Relaxed surfaces of NaVLi2Si4O12 (P21)

Miller indices refer to the conventional cell with roughly a = 5.2 Å, b = 9.0 Å, c = 10.0 Å, beta = 108.8°. A slab's termination, or an adsorbate's site, needn't be the most stable one. Unless it was free, the lattice is the bulk crystal's, which may come from another functional.

A (13-2) slab (20 Li, 10 Na, 120 O, 40 Si and 10 V atoms), relaxed in r2SCAN with the first 74 atoms held:
200
Lattice="11.9145 0 0 -2.4166 15.3675 0 0 0 27.9003" pbc="T T F"
V 9.935 4.921 11.609
V 2.728 12.645 11.638
O 10.386 3.324 11.699
O -0.159 5.638 11.74
O 7.047 6.893 11.837
O 3.131 11.054 11.765
O 4.574 13.314 11.796
O 8.664 0.585 11.931
O 1.509 8.27 11.891
O -0.116 14.585 11.929
Na 8.871 11.124 12.11
O 1.681 3.774 12.325
O 4.031 7.403 12.29
O 6.475 11.459 12.32
O 8.783 15.176 12.269
O 6.189 4.649 12.95
O 8.728 8.65 12.924
O 3.932 0.914 12.971
O -0.931 12.328 12.953
Na 3.793 4.954 13.201
O 9.533 5.304 13.159
O 2.278 13.065 13.182
O 6.491 0.298 13.429
O 0.77 1.593 13.376
O 7.989 2.694 13.41
O 5.566 9.249 13.441
O 0.834 10.34 13.423
O -0.659 7.931 13.455
Si 11.462 0.557 13.691
Si 1.126 3.147 13.742
Si 4.316 8.24 13.663
Si 5.889 10.825 13.719
Li 9.915 3.327 13.878
Li -0.429 5.855 13.899
Li 2.749 10.997 13.869
Li 4.345 13.549 13.907
Si 5.182 1.022 13.999
Si 6.775 3.523 13.994
V 1.187 8.293 14.038
Si 9.95 8.679 14.007
Si -0.377 11.183 13.995
V 8.311 0.649 14.067
O 1.637 6.695 14.129
O 10.157 1.318 14.226
O 3.007 9.01 14.17
O 6.297 14.425 14.195
O 10.213 10.264 14.267
O 4.675 11.642 14.321
O 5.467 2.589 14.358
O -0.084 3.957 14.361
Na 0.122 14.496 14.54
O 2.451 3.18 14.699
O 7.197 10.775 14.72
O -2.274 14.831 14.75
O 4.847 7.146 14.755
O 4.651 0.332 15.382
O 7.098 4.285 15.401
O 9.355 8.021 15.379
O -0.021 12.022 15.354
O 7.861 1.069 15.612
Na 6.959 8.326 15.631
O 0.784 8.676 15.589
O 3.936 4.965 15.806
O -0.76 6.065 15.839
O 9.657 3.67 15.859
O 2.507 11.303 15.884
O 8.732 12.621 15.871
O 4 13.711 15.853
Si 2.713 3.929 16.121
Si 7.482 11.612 16.093
Si 9.055 14.196 16.149
Si 4.292 6.519 16.171
Li 1.166 6.698 16.308
Li 5.915 14.368 16.298
O 8.473 1.133 7.765
O 2.567 1.377 7.841
O 1.322 8.813 7.768
O 7.307 9.042 7.928
O 6.651 3.465 8.431
O -0.48 11.215 8.365
O 5.211 1.067 8.45
O 9.981 8.78 8.455
O 3.806 10.047 8.583
O 10.956 2.313 8.7
Si 3.687 1.731 8.846
Na 0.852 0.664 8.941
Si 9.565 1.402 8.93
V 6.947 1.462 8.921
Na 5.589 8.173 8.91
Si 2.426 9.13 8.909
V -0.199 9.156 8.931
Si 8.462 9.43 8.881
Li 1.155 11.834 9.122
O 4.067 3.304 9.195
Li 8.301 4.1 9.167
O 8.838 11.023 9.188
Li 3.04 14.579 9.243
Li 10.253 6.803 9.251
O 3.03 12.565 9.334
O 10.187 4.809 9.449
Si 4.032 11.378 9.442
Si 5.593 3.598 9.644
Si -1.528 11.342 9.563
O 7.163 0.025 9.685
Si 11.11 3.557 9.71
O 0.009 7.731 9.694
O 10.27 0.204 9.778
O 8.622 2.339 9.814
O 3.163 7.955 9.779
O 1.471 10.061 9.783
O 5.51 11.648 9.939
O 0.737 3.899 9.962
O 3.21 1.148 10.354
O 5.649 5.049 10.435
O 8.057 8.923 10.431
O -1.538 12.746 10.445
O -0.982 10.1 10.525
O 6.174 2.342 10.558
O 2.388 5.841 11.008
O 9.607 6.905 11.032
O 0.953 12.362 10.998
O 7.129 13.526 11.033
O 2.433 14.614 11.034
O 8.13 4.628 11.056
Si 1.159 4.835 11.252
Si 2.711 7.418 11.287
Si 5.898 12.552 11.288
Si 7.453 15.103 11.318
Si 3.626 0.159 11.546
Si 8.386 7.81 11.549
Li 8.025 2.377 11.552
Si 6.775 5.32 11.59
Li -0.374 7.552 11.589
Li 1.008 10.113 11.562
Si -0.394 13.03 11.584
Li 4.361 15.257 11.578
Li 10.168 1.496 16.421
Si 8.325 4.399 16.425
Si 2.744 14.54 16.441
V -0.41 4.177 16.47
O 1.356 4.784 16.468
Si 9.923 6.92 16.469
Si 1.155 11.947 16.477
V 4.35 11.855 16.473
O 6.133 12.456 16.462
Li 3.109 9.268 16.565
O 0.294 2.467 16.801
O 8.641 5.949 16.762
O 3.108 7.375 16.787
O 5.072 10.144 16.766
O 1.473 13.537 16.753
O 7.821 14.981 16.768
O 5.573 6.378 17.136
O -1.553 14.152 17.108
O 7.661 10.57 17.308
O 2.875 2.936 17.378
O 0.565 11.023 17.689
O 7.811 3.656 17.809
O 10.209 7.715 17.846
O 3.101 15.318 17.8
O 10.991 4.537 17.942
Si 1.44 2.311 18.036
O 6.698 8.412 18.032
Si 6.258 9.958 17.992
O 3.918 12.228 17.96
O 0.882 7.915 18.067
O 2.062 0.807 18.264
O 9.607 1.74 18.425
Si 8.145 2.233 18.414
O 5.621 14.604 18.36
Si 1.013 9.62 18.462
Na 4.422 1.822 18.611
Si 5.946 7.037 18.615
O 2.588 9.65 18.598
Si -1.248 14.815 18.593
O 2.393 5.708 18.966
V 2.732 7.31 19.044
Si -0.517 7.757 19.001
Na 9.96 11.941 19.045
V 7.497 14.767 19.033
Si 4.254 15.175 19.019
O 11.671 0.095 19.107
O 6.923 1.521 19.116
O 7.801 13.136 19.104
O 4.537 7.639 19.236
Li 5.876 12.517 19.21
O 0.866 2.972 19.343
O 5.741 10.63 19.311
O 6.854 6.168 19.518
O -0.304 9.375 19.455
O -0.547 13.74 19.497
Li 11.241 1.867 19.634
Li 0.678 4.958 19.586
Na 8.993 6.07 19.627
Li 4.166 9.593 19.716
O -0.662 6.541 19.958
Na 1.575 13.664 20.107
O 3.574 14.566 20.268
O 2.189 7.798 20.478
O 7.041 15.248 20.494

A (10-1) slab (12 Li, 6 Na, 72 O, 24 Si and 6 V atoms), relaxed in r2SCAN:
120
Lattice="8.9846 0 0 0 9.6854 0 0 0 31.169" pbc="T T F"
O 0.101 2.022 7.76
O 7.051 3.932 7.829
O 2.147 4.016 7.953
O 8.944 5.794 8.063
Li 1.897 5.885 8.126
Na 1.103 9.555 8.271
Si 7.802 2.678 8.552
Si 1.234 2.977 8.657
V 7.639 5.344 8.841
O 2.096 7.65 8.842
O 6.818 6.981 8.871
O 6.853 1.626 9.323
O 1.947 1.738 9.521
Li 4.286 4.618 9.518
O 8.847 3.556 9.551
O 5.873 3.853 10.246
Si 7.503 7.393 10.326
Si 1.548 7.488 10.313
O 8.942 8.157 10.289
Si 5.918 2.299 10.536
O 4.451 1.565 10.574
O 2.962 3.78 10.578
Si 2.961 2.195 10.739
O 7.791 5.811 10.658
O 1.567 6.01 10.915
O 4.269 6.002 10.934
O 6.581 8.234 11.338
O 2.195 8.494 11.479
Li 5.939 5.042 11.847
Li 0.161 5.168 11.862
V 3.202 5.166 11.879
O 6.615 1.909 11.974
O 2.378 1.762 12.205
Na 0.049 9.34 12.543
O 4.203 4.228 12.847
Si 5.949 8.011 12.835
O 1.478 4.221 12.869
O 7.459 4.26 12.936
Si 2.945 8.112 12.87
O 4.468 8.716 12.852
O 8.948 2.019 13.176
Si 1.473 2.689 13.245
Si 7.444 2.676 13.159
O 2.933 6.547 13.22
O 5.979 6.494 13.277
O 8.715 6.609 13.371
Na 4.49 1.308 13.612
O 6.852 8.968 13.836
O 2.145 8.957 14.024
Li 4.525 5.647 14.337
V 7.706 5.662 14.296
Li 1.493 5.659 14.365
O 6.67 2.284 14.542
O 2.103 2.368 14.718
O 8.741 4.796 15.236
O 6.018 4.771 15.312
Si 7.418 8.618 15.337
O 8.942 9.212 15.38
O 2.878 4.793 15.537
Si 1.485 8.603 15.481
O 7.37 7.045 15.631
Si 5.977 3.235 15.688
O 4.45 2.626 15.789
Si 2.926 3.22 15.832
O 4.248 7.042 15.933
O 1.526 7.067 15.857
O 6.595 9.471 16.451
O 2.177 9.554 16.627
Li 0.033 6.191 16.832
Li 5.985 6.18 16.804
V 3.213 6.176 16.873
O 6.638 2.882 17.145
O 2.36 2.871 17.333
Na 8.982 0.845 17.557
O 4.223 5.229 17.798
O 1.487 5.344 17.892
O 7.425 5.292 17.949
Si 5.965 9.15 17.924
O 4.455 0.134 17.993
Si 2.952 9.162 18.01
O 2.966 7.578 18.233
O 8.961 3.122 18.317
Si 7.438 3.727 18.299
Si 1.456 3.827 18.334
O 5.97 7.618 18.3
O 8.695 7.61 18.322
Na 4.541 2.499 18.626
O 6.87 0.391 18.964
O 2.123 0.244 19.195
Li 4.653 6.671 19.307
V 7.694 6.673 19.29
Li 1.447 6.797 19.322
O 6.688 3.344 19.69
O 2.089 3.605 19.831
O 8.762 5.837 20.235
O 6.059 5.829 20.254
Si 7.453 9.644 20.43
O 3.298 6.028 20.511
O 8.944 0.588 20.595
O 7.454 8.058 20.591
Si 1.426 9.539 20.633
Si 3.011 4.446 20.843
O 4.45 3.681 20.88
Si 6.04 4.351 20.856
O 1.381 7.985 20.923
O 6.439 0.415 21.648
O 4.355 8.282 21.618
Li 8.778 7.221 21.651
O 2.36 0.527 21.846
O 6.589 4.189 22.327
O 2.326 4.858 22.298
V 3.146 6.494 22.328
Si 5.727 8.861 22.512
Si 3.309 9.16 22.617
Na 5.596 2.283 22.898
Li 6.39 5.954 23.043
O 4.451 6.044 23.106
O 6.639 7.823 23.216
O 2.559 7.906 23.34
O 4.593 0.131 23.409

A (100) slab (12 Li, 6 Na, 72 O, 24 Si and 6 V atoms), relaxed in r2SCAN with the first 44 atoms held:
120
Lattice="8.9846 0 0 0 10.0124 0 0 0 29.3213" pbc="T T F"
O 6.774 9.896 11.996
O 2.205 9.951 12.021
O 6.697 6.705 12.355
O 2.282 6.76 12.38
O 2.987 4.213 12.835
O 6.012 4.17 12.985
O 8.749 4.216 13.108
O 4.501 9.573 13.141
Si 2.975 0.064 13.442
Si 6.016 0.135 13.423
Li 1.53 2.893 13.429
Li 4.561 2.902 13.438
V 7.741 2.932 13.428
Si 2.998 5.712 13.4
Si 6.002 5.689 13.427
O 4.496 6.267 13.744
O 8.775 1.698 13.772
Na 0.029 7.04 13.808
O 6.045 1.656 13.86
O 2.936 1.558 14.016
O 2.351 9.005 14.505
O 6.628 9.122 14.541
O 2.136 5.849 14.78
O 6.843 5.966 14.816
O 7.429 3.401 15.305
O 1.553 3.303 15.462
O 4.283 3.261 15.549
Na 4.522 7.93 15.513
O 0.003 8.704 15.577
V 3.249 2.026 15.894
Li 0.069 2.056 15.883
Li 6.023 2.065 15.892
Si 1.524 4.823 15.898
Si 7.467 4.895 15.879
Si 1.51 9.282 15.894
Si 7.49 9.259 15.922
O 4.257 0.743 16.213
O 0.009 5.398 16.181
O 1.52 0.789 16.336
O 7.479 0.746 16.487
O 6.774 8.211 16.942
O 2.205 8.266 16.966
O 6.697 5.02 17.301
O 2.282 5.075 17.325
Na 0.101 8.502 7.073
O 2.216 8.294 7.3
O 6.974 8.642 7.418
O 8.595 3.867 7.832
Li 1.501 4.818 7.944
O 6.332 6.027 7.853
O 4.453 1.572 8.021
O 3.096 5.789 7.981
Li 4.75 4.943 8.098
Si 3.034 7.365 8.244
Si 6.176 7.652 8.283
V 7.788 5.115 8.496
O 8.936 6.293 8.479
O 4.581 7.91 8.558
O 6.08 3.585 8.933
O 2.52 3.271 9.028
Si 3.252 1.829 9.08
Si 5.589 2.109 9.113
O 2.257 0.654 9.508
O 6.629 0.969 9.58
O 2.427 7.544 9.884
O 6.669 7.648 9.934
O 4.342 2.129 10.356
O 7.597 5.164 10.423
O 4.188 4.844 10.629
O 1.478 5.1 10.62
O 8.958 0.429 10.706
V 2.847 3.967 10.753
Na 4.518 8.582 10.758
Si 1.485 0.906 10.933
Li 6.127 4.015 10.931
Si 1.547 6.73 10.915
Si 7.503 6.715 10.924
Si 7.463 0.942 10.968
Li 8.929 3.841 11.127
O 0.035 7.234 11.278
O 1.625 2.453 11.394
O 7.455 2.459 11.563
O 2.963 2.499 17.758
O 6.117 2.505 17.927
O 4.527 7.737 18.043
Li 4.436 1.118 18.195
Li 1.634 0.944 18.391
Si 2.97 4.017 18.353
Si 5.977 4.053 18.388
Si 6.04 8.241 18.407
Si 3.01 8.256 18.397
V 7.339 0.992 18.568
O 4.466 4.53 18.615
Na 0.025 6.389 18.564
O 8.68 0.114 18.692
O 5.971 9.871 18.701
O 3.105 9.807 18.899
O 8.835 2.829 18.966
O 2.177 7.323 19.387
O 6.919 7.426 19.437
O 2.136 3.99 19.741
O 6.749 4.304 19.813
Si 1.096 2.849 20.208
Si 7.744 3.129 20.242
O 7.012 1.687 20.293
O 1.587 1.374 20.389
O 0.088 7.061 20.763
O 4.444 8.678 20.842
V 3.296 9.856 20.825
Si 1.683 7.319 21.038
Si 7.526 7.606 21.077
Li 0.258 0.016 21.223
O 8.945 3.387 21.301
O 7.588 9.182 21.34
Li 5.993 0.141 21.377
O 4.102 1.092 21.489
O 1.84 8.944 21.469
O 2.482 6.328 21.903
O 6.708 6.677 22.022
Na 4.594 6.468 22.248

A (100) slab (20 Li, 10 Na, 120 O, 40 Si and 10 V atoms), relaxed in r2SCAN with the first 44 atoms held:
200
Lattice="8.9846 0 0 0 10.0124 0 0 0 39.212" pbc="T T F"
O 6.774 8.211 16.942
O 2.205 8.266 16.966
O 6.697 5.02 17.301
O 2.282 5.075 17.325
O 2.987 2.528 17.78
O 6.012 2.485 17.93
O 8.749 2.531 18.054
O 4.501 7.888 18.086
Si 2.998 4.027 18.345
Li 1.53 1.209 18.374
Li 4.561 1.218 18.383
V 7.741 1.248 18.373
Si 6.002 4.004 18.372
Si 2.975 8.391 18.387
Si 6.016 8.463 18.368
O 8.775 0.013 18.717
O 4.496 4.582 18.689
Na 0.029 5.356 18.753
O 6.045 9.983 18.805
O 2.936 9.886 18.961
O 2.351 7.32 19.45
O 6.628 7.437 19.486
O 2.136 4.165 19.726
O 6.843 4.281 19.762
O 7.429 1.716 20.251
O 1.553 1.618 20.407
O 4.283 1.576 20.495
Na 4.522 6.246 20.459
O 0.003 7.019 20.523
V 3.249 0.341 20.839
Li 0.069 0.372 20.829
Li 6.023 0.38 20.838
Si 1.524 3.139 20.844
Si 7.467 3.21 20.825
Si 1.51 7.597 20.84
Si 7.49 7.574 20.867
O 0.009 3.713 21.126
O 4.257 9.071 21.158
O 1.52 9.116 21.282
O 7.479 9.073 21.432
O 6.774 6.526 21.887
O 2.205 6.581 21.911
O 6.697 3.336 22.246
O 2.282 3.39 22.27
Na 0.132 8.514 7.061
O 2.238 8.305 7.315
O 7.014 8.652 7.429
O 8.608 3.871 7.826
Li 1.524 4.824 7.941
O 6.361 6.035 7.853
O 4.438 1.567 8.017
O 3.118 5.796 7.976
Li 4.776 4.956 8.096
Si 3.066 7.371 8.246
Si 6.208 7.658 8.283
V 7.813 5.12 8.499
O 8.962 6.295 8.478
O 4.614 7.921 8.541
O 6.083 3.588 8.921
O 2.496 3.26 9.007
Si 3.232 1.822 9.073
Si 5.573 2.12 9.101
O 2.255 0.638 9.525
O 6.613 0.978 9.571
O 2.491 7.548 9.899
O 6.686 7.65 9.942
O 4.324 2.15 10.343
O 7.624 5.173 10.428
O 4.201 4.856 10.566
O 1.508 5.119 10.621
O 8.939 0.416 10.716
V 2.872 3.969 10.722
Na 4.558 8.624 10.731
Si 1.469 0.895 10.943
Li 6.149 4.016 10.929
Si 1.592 6.745 10.921
Si 7.548 6.728 10.92
Si 7.446 0.949 10.959
Li 8.955 3.833 11.149
O 0.079 7.263 11.246
O 1.614 2.443 11.389
O 7.453 2.46 11.563
O 2.169 9.925 12.042
O 6.711 9.919 11.976
O 6.806 6.742 12.389
O 2.292 6.8 12.413
O 2.994 4.215 12.742
O 6.019 4.209 12.947
O 8.773 4.174 13.122
O 4.48 9.538 13.172
Si 2.957 0.051 13.443
Si 5.986 0.145 13.41
Li 1.561 2.884 13.432
V 7.733 2.906 13.437
Si 3.02 5.703 13.367
Si 6.047 5.726 13.41
Li 4.573 2.996 13.544
O 4.521 6.281 13.686
Na 0.075 7.135 13.747
O 6.003 1.673 13.842
O 8.747 1.663 13.784
O 2.944 1.552 14.011
O 2.331 9.003 14.515
O 6.625 9.15 14.535
O 2.189 5.809 14.772
O 6.836 5.971 14.831
O 7.41 3.401 15.303
O 1.553 3.289 15.462
O 4.272 3.264 15.546
Na 4.508 7.929 15.488
O 8.979 8.709 15.587
V 3.241 2.02 15.896
Li 0.065 2.056 15.896
Li 6.017 2.064 15.904
Si 1.536 4.814 15.89
Si 7.469 4.897 15.878
Si 1.5 9.283 15.903
Si 7.48 9.265 15.919
O 4.253 0.744 16.218
O 0.018 5.388 16.165
O 1.52 0.791 16.342
O 7.473 0.751 16.49
O 2.981 0.839 22.722
O 6.013 0.798 22.87
O 8.745 0.845 22.994
O 4.511 6.214 23.047
Si 2.988 2.337 23.293
Si 5.992 2.319 23.309
Si 2.977 6.705 23.334
Si 6.029 6.787 23.322
Li 1.524 9.537 23.308
Li 4.557 9.546 23.316
V 7.734 9.581 23.316
O 4.487 2.892 23.625
Na 0.016 3.673 23.724
O 8.764 8.338 23.666
O 6.046 8.313 23.75
O 2.918 8.2 23.909
O 2.344 5.63 24.381
O 6.682 5.792 24.44
O 2.133 2.452 24.677
O 6.823 2.599 24.697
O 7.436 0.037 25.201
O 1.51 9.928 25.37
O 4.255 9.939 25.428
Na 4.568 4.466 25.465
O 0.028 5.321 25.526
Li 0.081 8.605 25.668
Si 1.494 1.444 25.802
Si 7.449 1.538 25.769
Si 1.555 5.876 25.802
Si 7.512 5.899 25.845
V 3.24 8.695 25.775
Li 6.053 8.718 25.78
O 8.972 2.064 26.039
O 4.281 7.427 26.09
O 1.527 7.392 26.265
O 7.487 7.387 26.47
O 6.784 4.802 26.799
O 2.313 4.859 26.823
O 2.218 1.682 27.236
O 6.661 1.677 27.17
O 2.961 9.142 27.649
O 6.106 9.158 27.823
O 4.571 4.338 27.966
Li 4.463 7.769 28.063
Si 2.953 0.64 28.253
Si 5.961 0.694 28.269
Si 3.056 4.873 28.292
Si 6.085 4.857 28.291
Li 1.657 7.586 28.283
O 4.446 1.173 28.496
Na 0.065 2.978 28.481
V 7.364 7.632 28.49
O 6 6.483 28.591
O 8.693 6.746 28.646
O 3.132 6.428 28.784
O 8.816 9.452 28.869
O 2.194 3.952 29.27
O 6.984 4.054 29.313
O 2.121 0.611 29.641
O 6.747 0.952 29.687
Si 1.081 9.482 30.111
Si 7.724 9.78 30.139
O 6.988 8.342 30.205
O 1.59 8.013 30.29
O 0.121 3.681 30.671
O 4.47 5.307 30.733
V 3.321 6.482 30.713
Si 1.716 3.944 30.929
Si 7.558 4.23 30.966
Li 0.284 6.646 31.116
O 8.93 0.022 31.195
O 7.61 5.806 31.236
Li 6.017 6.778 31.27
O 1.869 5.567 31.359
O 4.116 7.731 31.386
O 2.522 2.949 31.783
O 6.73 3.296 31.897
Na 4.625 3.087 32.151
